Relaxed structures from a DFT study of a Si dangling bond (backed by three Si) near the interface of SiO2 on Si(001) (model 3)

They can include metastable forms and reference structures, such as a clean host or a free molecule. Learned potentials proposed many of the starting structures, and made any amorphous part.

A reaction's end (H7O69Si133, charge +1), relaxed in r2SCAN:
209
Lattice="10.8886 0 0 0 10.8886 0 0.5359 0.1607 30.0152" pbc="T T T"
O 2.834 8.186 0.145
O 8.325 2.715 0.234
Si 4.388 4.112 0.642
Si 1.673 7.112 0.624
Si 3.949 9.309 0.631
Si 1.309 1.272 0.701
Si 7.262 1.563 0.768
Si 9.451 3.766 0.836
Si 9.182 9.119 0.765
Si 7.504 7.395 0.855
Si 2.819 5.412 1.861
Si 2.847 0.029 1.97
Si 5.683 2.77 2.044
Si 8.356 5.499 2.001
Si 0.116 8.213 1.993
Si 5.58 8.207 1.961
Si 8.312 10.854 2.103
Si 0.073 2.612 2.163
Si 4.238 1.386 3.33
Si 1.497 4.082 3.332
Si 4.232 6.754 3.278
Si 6.985 4.155 3.408
Si 9.737 6.795 3.399
Si 1.477 9.574 3.364
Si 6.86 9.566 3.418
Si 9.651 1.272 3.518
Si 2.868 2.736 4.701
Si 5.569 5.464 4.737
Si 2.866 8.152 4.65
Si 8.293 8.168 4.706
Si 5.543 0.041 4.77
Si 8.306 2.734 4.765
Si 0.177 5.428 4.754
Si 0.158 10.852 4.826
Si 1.515 1.377 6.104
Si 6.928 1.389 6.118
Si 4.219 4.091 6.089
Si 9.688 4.074 6.111
Si 1.534 6.813 6.08
Si 6.941 6.822 6.094
Si 4.188 9.518 6.074
Si 9.645 9.498 6.122
Si 8.307 5.44 7.441
Si 0.141 8.143 7.448
Si 5.57 8.184 7.448
Si 0.148 2.715 7.477
Si 5.573 2.744 7.465
Si 2.873 5.454 7.462
Si 2.848 10.883 7.452
Si 8.296 10.896 7.464
Si 4.208 1.371 8.796
Si 9.66 1.359 8.841
Si 1.513 4.08 8.819
Si 6.951 4.093 8.823
Si 4.229 6.819 8.834
Si 9.675 6.783 8.806
Si 1.481 9.523 8.812
Si 6.919 9.548 8.82
Si 8.293 8.15 10.131
Si 2.877 2.724 10.181
Si 8.295 2.729 10.203
Si 11.031 5.421 10.169
Si 5.601 5.453 10.187
Si 2.847 8.182 10.186
Si 5.552 10.928 10.166
Si 11.023 10.873 10.19
Si 1.52 1.352 11.531
Si 4.249 4.087 11.549
Si 1.505 6.769 11.527
Si 6.966 6.812 11.546
Si 9.627 9.492 11.504
Si 4.194 9.586 11.535
Si 6.881 1.396 11.556
Si 9.68 4.085 11.559
Si 10.962 8.082 12.84
Si 5.581 8.219 12.828
Si 8.216 10.84 12.819
Si 11.059 2.705 12.877
Si 2.908 5.448 12.904
Si 8.325 5.45 12.934
Si 5.567 2.772 12.997
Si 2.853 10.922 12.961
Si 9.595 1.309 14.083
Si 1.43 9.43 14.137
Si 1.563 4.053 14.244
Si 4.278 6.89 14.216
Si 9.668 6.787 14.344
Si 6.89 9.523 14.267
Si 4.205 1.41 14.392
Si 6.971 4.156 14.357
Si 10.885 10.746 15.396
Si 2.811 8.172 15.535
Si 8.378 2.673 15.551
Si 11.102 5.386 15.611
Si 5.762 5.755 15.659
Si 8.27 8.194 15.651
Si 5.584 10.903 15.686
Si 3.047 2.97 15.773
O 1.072 0.884 16.092
Si 10.113 3.638 16.804
Si 7.265 1.147 16.944
Si 4.214 4.63 16.879
Si 1.788 6.562 16.912
Si 4 9.635 16.894
Si 9.407 9.757 16.924
Si 0.827 1.994 17.247
O 2.34 2.596 17.265
Si 6.913 7.129 17.254
O 3.013 5.609 17.445
O 8.348 10.905 17.455
H 3.096 10.565 17.629
O 6.742 1.984 18.249
O 5.007 4.003 18.155
H 9.714 4.013 18.173
O 1.071 7.206 18.228
O 9.987 8.993 18.259
Si 5.383 8.538 18.376
O 11.203 1.173 18.55
Si 6.301 3.399 18.896
O 7.548 4.445 18.918
O 9.55 6.428 18.961
Si 10.607 7.667 18.969
Si 7.973 6.014 19.126
O 5.998 9.812 19.243
O 4.772 7.512 19.519
Si 10.9 1.201 20.131
O 5.827 3.129 20.405
O 9.305 1.143 20.48
O 11.014 8.097 20.479
O 4.647 0.785 20.739
O 0.637 2.574 20.679
O 7.696 6.312 20.721
Si 5.636 10.398 20.714
O 0.671 10.746 20.775
O 3.23 2.939 21.029
Si 4.544 7.67 21.117
Si 4.698 2.327 21.229
O 1.566 4.95 21.368
Si 10.896 9.411 21.412
O 7.008 10.892 21.393
O 3.015 7.261 21.452
O 4.894 9.201 21.531
Si 8.571 0.241 21.617
Si 1.75 3.33 21.556
O 9.315 9.691 21.667
O 5.489 6.688 21.983
Si 6.977 6.1 22.157
Si 2.317 6.058 22.27
O 6.945 4.549 22.648
O 5.194 2.487 22.772
O 0.725 9.137 22.83
O 8.744 0.98 23.044
O 1.474 2.848 23.076
O 3.472 5.228 23.059
O 1.359 6.662 23.419
O 7.686 6.945 23.359
Si 6.173 3.479 23.596
H 1.934 3.28 23.801
Si 0.654 8.002 23.967
O 10.029 7.601 24.307
Si 8.095 1.222 24.488
O 7.196 2.568 24.46
Si 3.896 5.127 24.597
O 5.289 4.324 24.67
Si 8.546 7.191 24.69
O 7.209 10.807 24.926
O 2.687 4.281 25.289
O 4.058 6.586 25.27
O 1.333 8.546 25.315
O 9.328 1.46 25.517
O 8.59 5.78 25.555
O 7.96 8.351 25.664
O 5.45 8.839 25.703
H 2.803 10.556 25.807
Si 6.9 9.558 25.91
O 0.743 2.744 26.224
Si 4.542 7.669 26.364
Si 2.132 9.406 26.421
Si 2.059 3.601 26.607
Si 10.152 2.219 26.662
O 9.293 3.587 27.025
Si 9.056 5.169 26.952
O 3.261 8.385 27.042
O 3.209 2.665 27.246
O 5.498 4.083 27.405
O 6.957 10.147 27.425
O 5.424 6.806 27.461
O 1.708 4.788 27.642
O 10.248 6.02 27.63
O 1.105 9.95 27.552
O 5.395 1.403 27.734
O 10.345 1.167 27.879
Si 4.634 2.795 27.982
O 7.701 5.511 28.011
Si 5.956 5.447 28.113
Si 6.184 0.196 28.495
Si 0.625 5.533 28.571
Si 11.03 10.746 28.577
H 7.959 6.216 28.699
O 9.928 9.715 29.184
O 1.371 6.751 29.306
O 5.13 10.159 29.302
H 7.78 7.368 29.389
O 7.241 0.917 29.472
O 4.426 3.156 29.544
O 10.871 4.467 29.582
H 2.376 2.349 29.699
O 5.738 5.395 29.702
O 0.959 0.327 29.884

A reaction's end (H7O69Si133, charge +1), relaxed in r2SCAN:
209
Lattice="10.8886 0 0 0 10.8886 0 0.5359 0.1607 30.0152" pbc="T T T"
H 5.589 6.002 0.129
O 2.843 8.17 0.146
O 8.319 2.716 0.234
Si 1.66 7.107 0.595
Si 3.943 9.311 0.632
Si 1.292 1.271 0.712
Si 4.321 4.035 0.734
Si 9.169 9.126 0.741
Si 7.265 1.557 0.754
Si 9.445 3.774 0.826
Si 7.494 7.393 0.815
Si 2.794 5.427 1.882
Si 2.833 0.024 1.972
Si 8.346 5.507 1.989
Si 0.102 8.204 1.971
Si 5.579 8.212 1.965
Si 5.699 2.743 2.076
Si 8.304 10.85 2.099
Si 0.05 2.608 2.168
Si 4.224 1.369 3.343
Si 1.483 4.065 3.343
Si 4.232 6.758 3.288
Si 6.99 4.164 3.415
Si 9.731 6.79 3.392
Si 1.461 9.563 3.356
Si 6.86 9.565 3.425
Si 9.64 1.264 3.524
Si 2.864 2.73 4.71
Si 5.564 5.461 4.744
Si 2.852 8.15 4.651
Si 8.293 8.163 4.706
Si 5.54 0.033 4.779
Si 8.299 2.729 4.77
Si 0.17 5.428 4.754
Si 0.15 10.843 4.825
Si 1.507 1.368 6.105
Si 6.922 1.387 6.125
Si 4.214 4.087 6.094
Si 9.684 4.07 6.112
Si 1.527 6.808 6.084
Si 6.938 6.821 6.096
Si 4.18 9.511 6.077
Si 9.639 9.493 6.126
Si 8.303 5.438 7.443
Si 0.144 2.711 7.478
Si 5.568 2.742 7.471
Si 2.868 5.452 7.465
Si 0.136 8.14 7.452
Si 5.565 8.181 7.45
Si 2.843 10.879 7.454
Si 8.292 10.894 7.466
Si 4.203 1.367 8.798
Si 9.657 1.357 8.844
Si 1.509 4.076 8.821
Si 6.949 4.091 8.826
Si 4.226 6.816 8.837
Si 9.672 6.78 8.808
Si 1.477 9.52 8.816
Si 6.914 9.546 8.822
Si 8.29 8.148 10.132
Si 2.874 2.722 10.183
Si 8.293 2.728 10.205
Si 11.028 5.419 10.17
Si 5.6 5.452 10.189
Si 2.845 8.181 10.188
Si 5.548 10.927 10.168
Si 11.02 10.873 10.192
Si 1.518 1.351 11.533
Si 4.247 4.085 11.55
Si 1.503 6.768 11.528
Si 6.965 6.811 11.547
Si 9.624 9.491 11.505
Si 4.192 9.584 11.537
Si 6.878 1.395 11.556
Si 9.679 4.084 11.561
Si 10.96 8.082 12.839
Si 5.582 8.219 12.829
Si 8.213 10.84 12.819
Si 11.06 2.705 12.878
Si 2.908 5.448 12.903
Si 8.324 5.451 12.935
Si 5.566 2.772 12.998
Si 2.852 10.922 12.962
Si 9.594 1.309 14.081
Si 1.43 9.429 14.137
Si 1.565 4.055 14.244
Si 4.28 6.888 14.217
Si 9.667 6.79 14.344
Si 6.889 9.524 14.268
Si 4.205 1.41 14.393
Si 6.97 4.157 14.359
Si 10.886 10.749 15.394
Si 8.379 2.674 15.548
Si 2.814 8.173 15.532
Si 11.104 5.39 15.608
Si 5.765 5.758 15.664
Si 8.271 8.198 15.652
Si 5.583 10.903 15.689
Si 3.052 2.974 15.772
O 1.075 0.894 16.077
Si 10.114 3.643 16.798
Si 7.266 1.15 16.944
Si 4.219 4.631 16.884
Si 1.792 6.564 16.909
Si 3.999 9.634 16.897
Si 9.41 9.762 16.924
Si 0.827 2.001 17.236
O 2.343 2.6 17.262
Si 6.915 7.135 17.258
O 3.015 5.61 17.444
O 8.348 10.908 17.453
H 3.089 10.565 17.622
O 6.748 1.992 18.244
O 5.012 4.008 18.162
H 9.716 4.015 18.169
O 1.077 7.214 18.22
O 9.992 8.998 18.256
Si 5.38 8.54 18.385
O 11.194 1.18 18.532
Si 6.31 3.405 18.899
O 7.556 4.454 18.914
O 9.56 6.434 18.956
Si 10.616 7.674 18.967
Si 7.982 6.021 19.126
O 5.989 9.82 19.244
O 4.775 7.512 19.528
Si 10.915 1.213 20.118
O 5.848 3.128 20.409
O 9.325 1.152 20.483
O 11.032 8.109 20.471
O 0.661 2.587 20.651
O 7.706 6.328 20.716
Si 5.652 10.396 20.727
O 0.702 10.76 20.745
O 4.671 0.788 20.772
O 3.252 2.949 21.022
Si 4.557 7.664 21.13
Si 4.717 2.337 21.242
O 1.58 4.954 21.375
Si 10.939 9.428 21.403
O 7.039 10.871 21.383
Si 1.769 3.333 21.547
O 3.029 7.259 21.471
O 4.914 9.195 21.541
Si 8.597 0.245 21.622
O 9.364 9.71 21.683
O 5.503 6.675 21.986
Si 7.002 6.109 22.16
Si 2.32 6.061 22.289
O 6.986 4.554 22.64
O 5.205 2.52 22.784
O 0.808 9.161 22.799
O 8.744 0.996 23.042
O 1.489 2.826 23.056
O 3.467 5.229 23.085
O 1.344 6.671 23.421
O 7.708 6.963 23.35
Si 6.204 3.502 23.599
H 1.967 3.227 23.788
Si 0.675 8.041 23.948
O 10.027 7.731 24.254
Si 8.092 1.22 24.489
O 7.205 2.574 24.469
Si 3.914 5.122 24.616
O 5.339 4.374 24.668
Si 8.584 7.215 24.679
O 7.193 10.806 24.905
O 2.751 4.216 25.306
O 4.033 6.581 25.299
O 1.362 8.569 25.299
O 9.317 1.428 25.529
O 8.716 5.809 25.504
O 7.955 8.355 25.66
O 5.442 8.837 25.687
H 2.806 10.59 25.822
Si 6.893 9.556 25.892
O 0.761 2.687 26.148
Si 4.531 7.68 26.369
Si 2.138 9.43 26.419
Si 10.162 2.227 26.634
Si 2.035 3.568 26.594
O 9.368 3.608 26.985
Si 9.004 5.186 26.962
O 3.263 8.414 27.052
O 3.122 2.612 27.32
O 5.313 4.123 27.419
O 6.929 10.167 27.405
O 5.405 6.829 27.483
O 1.1 9.955 27.549
O 1.645 4.772 27.591
O 10.202 6.032 27.676
O 5.368 1.426 27.76
O 7.628 5.361 27.824
O 10.364 1.194 27.877
Si 4.562 2.792 28
Si 6.048 5.441 27.952
Si 6.168 0.205 28.486
Si 0.59 5.526 28.548
Si 11.029 10.766 28.564
O 9.917 9.743 29.174
O 1.39 6.727 29.279
O 5.123 10.165 29.307
H 7.69 7.267 29.405
O 7.231 0.916 29.467
O 4.415 3.162 29.576
O 10.911 4.457 29.609
H 2.364 2.364 29.731
O 5.752 5.386 29.669
O 0.96 0.324 29.883

A reaction's end (H7O69Si133, charge +1), relaxed in r2SCAN:
209
Lattice="10.8886 0 0 0 10.8886 0 0.5359 0.1607 30.0152" pbc="T T T"
O 2.819 8.185 0.15
O 8.309 2.696 0.241
Si 3.94 9.31 0.633
Si 1.287 1.263 0.718
Si 4.401 4.105 0.655
Si 1.682 7.104 0.653
Si 9.148 9.088 0.75
Si 7.237 1.551 0.774
Si 7.459 7.368 0.781
Si 9.414 3.753 0.858
Si 2.83 5.404 1.876
Si 5.582 8.205 1.949
Si 2.838 0.027 1.976
Si 8.328 5.512 1.985
Si 0.093 8.204 1.986
Si 5.677 2.763 2.067
Si 8.302 10.839 2.09
Si 0.057 2.61 2.174
Si 4.229 1.38 3.34
Si 1.49 4.08 3.337
Si 4.232 6.763 3.28
Si 6.986 4.154 3.412
Si 9.722 6.783 3.393
Si 1.465 9.565 3.359
Si 6.85 9.56 3.414
Si 9.634 1.261 3.517
Si 2.86 2.732 4.706
Si 5.565 5.464 4.737
Si 2.859 8.151 4.651
Si 8.284 8.163 4.702
Si 5.539 0.036 4.772
Si 8.3 2.73 4.768
Si 0.168 5.427 4.754
Si 0.148 10.846 4.822
Si 1.506 1.372 6.103
Si 6.92 1.388 6.12
Si 4.213 4.091 6.088
Si 9.685 4.069 6.112
Si 1.526 6.812 6.08
Si 6.936 6.82 6.095
Si 4.182 9.516 6.075
Si 9.636 9.493 6.12
Si 8.303 5.439 7.441
Si 0.135 8.143 7.448
Si 5.564 8.183 7.449
Si 0.144 2.712 7.478
Si 5.568 2.745 7.466
Si 2.868 5.455 7.461
Si 2.843 10.882 7.452
Si 8.291 10.895 7.463
Si 4.203 1.372 8.795
Si 9.655 1.358 8.842
Si 1.51 4.079 8.819
Si 6.947 4.093 8.823
Si 4.225 6.818 8.835
Si 9.672 6.783 8.805
Si 1.476 9.523 8.812
Si 6.915 9.548 8.82
Si 8.291 8.151 10.13
Si 2.875 2.726 10.181
Si 8.292 2.731 10.203
Si 11.029 5.422 10.168
Si 5.599 5.454 10.186
Si 2.844 8.184 10.186
Si 5.548 10.93 10.165
Si 11.02 10.875 10.19
Si 1.518 1.354 11.531
Si 4.247 4.088 11.549
Si 1.503 6.771 11.527
Si 6.965 6.814 11.545
Si 9.625 9.493 11.503
Si 4.192 9.587 11.535
Si 6.878 1.398 11.555
Si 9.679 4.087 11.558
Si 10.962 8.086 12.839
Si 5.582 8.222 12.827
Si 8.215 10.843 12.817
Si 11.061 2.709 12.877
Si 2.909 5.451 12.904
Si 8.325 5.453 12.932
Si 5.566 2.775 12.997
Si 2.853 10.925 12.961
Si 9.596 1.312 14.079
Si 1.433 9.433 14.137
Si 1.566 4.057 14.244
Si 4.282 6.893 14.216
Si 9.668 6.792 14.343
Si 6.89 9.527 14.267
Si 4.205 1.413 14.393
Si 6.972 4.16 14.356
Si 10.887 10.752 15.393
Si 8.381 2.678 15.546
Si 2.818 8.178 15.534
Si 11.106 5.395 15.607
Si 5.766 5.76 15.661
Si 8.272 8.201 15.652
Si 5.586 10.907 15.689
Si 3.052 2.976 15.775
O 1.074 0.893 16.086
Si 10.114 3.649 16.796
Si 7.27 1.154 16.941
Si 4.221 4.634 16.883
Si 1.796 6.567 16.908
Si 4.004 9.639 16.9
Si 9.411 9.765 16.923
Si 0.825 2.006 17.237
O 2.341 2.602 17.266
Si 6.916 7.138 17.256
O 3.018 5.614 17.446
O 8.351 10.911 17.456
H 3.097 10.569 17.63
O 6.755 1.997 18.245
O 5.016 4.013 18.163
H 9.718 4.02 18.168
O 1.083 7.216 18.223
O 9.996 9.005 18.259
Si 5.384 8.543 18.388
O 11.188 1.189 18.537
Si 6.315 3.41 18.896
O 7.56 4.46 18.924
O 9.564 6.441 18.964
Si 10.622 7.68 18.966
Si 7.986 6.028 19.124
O 6.003 9.815 19.256
O 4.77 7.519 19.533
Si 10.911 1.222 20.122
O 5.851 3.129 20.407
O 9.324 1.158 20.5
O 11.041 8.117 20.472
O 0.654 2.598 20.656
O 7.709 6.338 20.718
Si 5.659 10.395 20.733
O 4.676 0.786 20.771
O 0.703 10.771 20.752
O 3.252 2.95 21.008
Si 4.556 7.669 21.134
Si 4.717 2.338 21.231
O 1.587 4.958 21.38
Si 10.944 9.435 21.401
O 7.04 10.875 21.404
Si 1.772 3.336 21.542
O 3.029 7.267 21.486
Si 8.6 0.244 21.635
O 4.92 9.197 21.552
O 9.368 9.709 21.688
O 5.5 6.671 21.987
Si 6.998 6.108 22.152
Si 2.322 6.064 22.297
O 6.994 4.554 22.636
O 5.194 2.527 22.777
O 0.811 9.171 22.804
O 8.756 0.981 23.066
O 1.504 2.827 23.054
O 3.463 5.239 23.104
O 1.332 6.673 23.422
O 7.698 6.962 23.356
Si 6.198 3.504 23.588
H 2.015 3.209 23.773
Si 0.679 8.049 23.946
O 10.026 7.746 24.262
Si 8.075 1.213 24.497
O 7.197 2.572 24.46
Si 3.921 5.12 24.632
O 5.351 4.384 24.661
Si 8.576 7.242 24.666
O 7.186 10.793 24.91
O 2.765 4.185 25.303
O 4.017 6.567 25.335
O 1.349 8.56 25.315
O 8.754 5.834 25.514
O 9.274 1.454 25.565
O 7.967 8.356 25.686
O 5.447 8.807 25.702
H 2.807 10.586 25.81
Si 6.879 9.554 25.913
O 0.771 2.634 26.128
Si 4.54 7.656 26.411
Si 2.148 9.428 26.42
Si 10.181 2.2 26.649
Si 2.033 3.534 26.573
Si 8.88 5.127 26.934
O 9.463 3.648 27.014
O 3.262 8.412 27.06
O 3.091 2.625 27.369
O 5.271 4.137 27.423
O 6.92 10.175 27.414
O 1.538 4.779 27.499
O 5.398 6.825 27.524
O 1.099 9.948 27.546
O 5.35 1.431 27.743
O 10.146 6.097 27.744
O 7.578 5.333 27.815
H 9.991 7.058 27.78
O 10.365 1.176 27.891
Si 4.554 2.804 28.034
Si 5.978 5.433 28.109
Si 6.143 0.218 28.491
Si 0.658 5.468 28.626
Si 11.032 10.741 28.584
O 9.938 9.672 29.155
O 1.396 6.702 29.302
O 5.097 10.171 29.297
H 7.725 7.289 29.352
O 7.21 0.923 29.469
O 4.402 3.111 29.614
O 10.842 4.418 29.569
H 2.328 2.342 29.707
O 5.757 5.349 29.71
O 0.94 0.305 29.906

A reaction's end (H7O69Si133, charge +1), relaxed in r2SCAN:
209
Lattice="10.8886 0 0 0 10.8886 0 0.5359 0.1607 30.0152" pbc="T T T"
O 2.829 8.191 0.136
O 8.331 2.711 0.219
Si 4.407 4.126 0.614
Si 1.674 7.1 0.591
Si 3.925 9.332 0.603
Si 1.29 1.268 0.69
Si 7.254 1.573 0.748
Si 9.471 3.75 0.797
Si 9.226 9.174 0.77
Si 7.546 7.457 1.058
Si 2.826 5.413 1.837
Si 2.837 0.039 1.961
Si 5.678 2.776 2.031
Si 8.362 5.459 1.997
Si 0.133 8.211 1.977
Si 5.534 8.232 1.976
Si 8.309 10.88 2.102
Si 0.07 2.614 2.161
Si 4.235 1.394 3.316
Si 1.498 4.092 3.314
Si 4.211 6.748 3.279
Si 6.972 4.145 3.41
Si 9.728 6.815 3.381
Si 1.478 9.579 3.357
Si 6.866 9.58 3.416
Si 9.652 1.283 3.523
Si 2.86 8.158 4.649
Si 2.864 2.743 4.689
Si 0.169 5.429 4.738
Si 5.565 5.47 4.732
Si 8.29 8.177 4.707
Si 5.53 0.049 4.765
Si 8.304 2.739 4.768
Si 0.158 10.856 4.821
Si 1.515 1.385 6.095
Si 6.922 1.393 6.114
Si 4.213 4.095 6.081
Si 9.685 4.082 6.107
Si 1.521 6.819 6.071
Si 6.936 6.827 6.09
Si 4.183 9.522 6.071
Si 9.645 9.507 6.12
Si 8.305 5.449 7.437
Si 0.137 8.149 7.446
Si 5.567 8.191 7.444
Si 2.846 10.892 7.446
Si 0.148 2.722 7.47
Si 5.568 2.75 7.46
Si 2.865 5.46 7.452
Si 8.292 10.903 7.46
Si 4.206 1.377 8.792
Si 9.658 1.367 8.835
Si 1.511 4.086 8.815
Si 6.948 4.099 8.817
Si 4.223 6.825 8.826
Si 9.673 6.79 8.803
Si 1.479 9.531 8.806
Si 6.916 9.554 8.817
Si 8.291 8.157 10.127
Si 2.876 2.732 10.177
Si 8.294 2.738 10.197
Si 11.03 5.428 10.165
Si 5.598 5.459 10.179
Si 2.845 8.19 10.18
Si 5.55 10.936 10.163
Si 11.021 10.882 10.184
Si 1.519 1.359 11.525
Si 4.248 4.093 11.544
Si 1.504 6.777 11.523
Si 6.965 6.819 11.539
Si 9.627 9.5 11.499
Si 4.194 9.592 11.53
Si 6.88 1.404 11.551
Si 9.68 4.093 11.555
Si 10.962 8.091 12.835
Si 5.583 8.226 12.823
Si 8.216 10.848 12.814
Si 11.061 2.713 12.871
Si 2.91 5.456 12.898
Si 8.325 5.458 12.928
Si 5.568 2.78 12.993
Si 2.853 10.93 12.956
Si 9.597 1.316 14.076
Si 1.433 9.438 14.133
Si 1.566 4.061 14.238
Si 4.283 6.896 14.212
Si 9.667 6.797 14.339
Si 6.891 9.53 14.263
Si 4.206 1.416 14.388
Si 6.972 4.164 14.354
Si 10.887 10.755 15.392
Si 8.382 2.681 15.543
Si 2.817 8.18 15.528
Si 11.105 5.395 15.602
Si 8.27 8.203 15.649
Si 5.767 5.765 15.658
Si 5.585 10.909 15.683
Si 3.051 2.979 15.768
O 1.073 0.897 16.083
Si 10.116 3.649 16.795
Si 7.268 1.156 16.937
Si 4.22 4.636 16.877
Si 1.793 6.57 16.902
Si 4.003 9.64 16.895
Si 9.411 9.766 16.92
Si 0.827 2.006 17.241
O 2.343 2.607 17.257
Si 6.917 7.139 17.257
O 3.016 5.616 17.435
O 8.351 10.914 17.446
H 3.093 10.573 17.616
O 6.749 1.998 18.236
O 5.015 4.013 18.153
H 9.714 4.025 18.163
O 1.077 7.218 18.212
O 9.993 9.002 18.25
Si 5.383 8.545 18.384
O 11.196 1.192 18.54
Si 6.311 3.41 18.894
O 7.557 4.458 18.908
O 9.561 6.439 18.951
Si 10.618 7.679 18.963
Si 7.984 6.025 19.128
O 5.996 9.824 19.241
O 4.776 7.519 19.526
Si 10.914 1.221 20.128
O 5.845 3.132 20.4
O 9.323 1.162 20.491
O 11.038 8.113 20.465
O 0.66 2.594 20.661
O 7.712 6.326 20.718
Si 5.651 10.404 20.721
O 4.665 0.792 20.752
O 0.696 10.764 20.752
O 3.251 2.957 21.013
Si 4.56 7.671 21.13
Si 4.714 2.339 21.232
O 1.583 4.961 21.384
Si 10.929 9.428 21.401
O 7.033 10.891 21.383
O 3.032 7.266 21.47
O 4.915 9.204 21.537
Si 8.594 0.245 21.622
Si 1.772 3.34 21.553
O 9.349 9.702 21.657
O 5.511 6.686 21.983
Si 7.004 6.108 22.163
Si 2.327 6.069 22.296
O 6.98 4.551 22.633
O 5.204 2.511 22.772
O 0.78 9.161 22.806
O 8.755 0.968 23.055
O 1.503 2.83 23.061
O 3.477 5.244 23.09
O 1.351 6.681 23.425
O 7.713 6.954 23.357
Si 6.2 3.494 23.592
H 1.974 3.239 23.794
Si 0.669 8.041 23.958
O 10.028 7.707 24.278
Si 8.092 1.212 24.494
O 7.206 2.564 24.452
Si 3.918 5.119 24.624
O 5.334 4.357 24.661
Si 8.579 7.2 24.694
O 7.192 10.801 24.919
O 2.739 4.213 25.29
O 4.041 6.568 25.321
O 1.358 8.582 25.302
O 9.312 1.437 25.538
O 8.697 5.795 25.524
O 7.954 8.347 25.67
O 5.438 8.829 25.711
H 2.815 10.588 25.849
Si 6.888 9.547 25.901
O 0.751 2.699 26.177
Si 4.543 7.658 26.404
Si 2.145 9.421 26.43
Si 2.041 3.575 26.593
Si 10.15 2.235 26.65
O 9.344 3.607 27.016
Si 8.975 5.187 26.991
O 3.259 8.398 27.063
O 3.137 2.629 27.313
O 5.349 4.13 27.407
O 6.943 10.154 27.419
O 5.416 6.831 27.515
O 1.654 4.797 27.574
O 1.1 9.946 27.563
O 5.381 1.434 27.734
O 10.189 6.037 27.691
O 10.351 1.184 27.883
O 7.635 5.419 27.887
Si 4.585 2.815 27.994
Si 6.027 5.441 28.083
Si 6.169 0.221 28.471
Si 0.597 5.535 28.536
Si 11.019 10.756 28.563
H 7.924 7.091 29.172
H 7.61 7.805 29.234
O 9.906 9.721 29.179
O 1.376 6.738 29.284
O 5.122 10.176 29.29
O 7.232 0.912 29.469
O 4.416 3.13 29.579
O 10.932 4.448 29.592
H 2.348 2.336 29.68
O 5.771 5.38 29.695
O 0.923 0.31 29.905
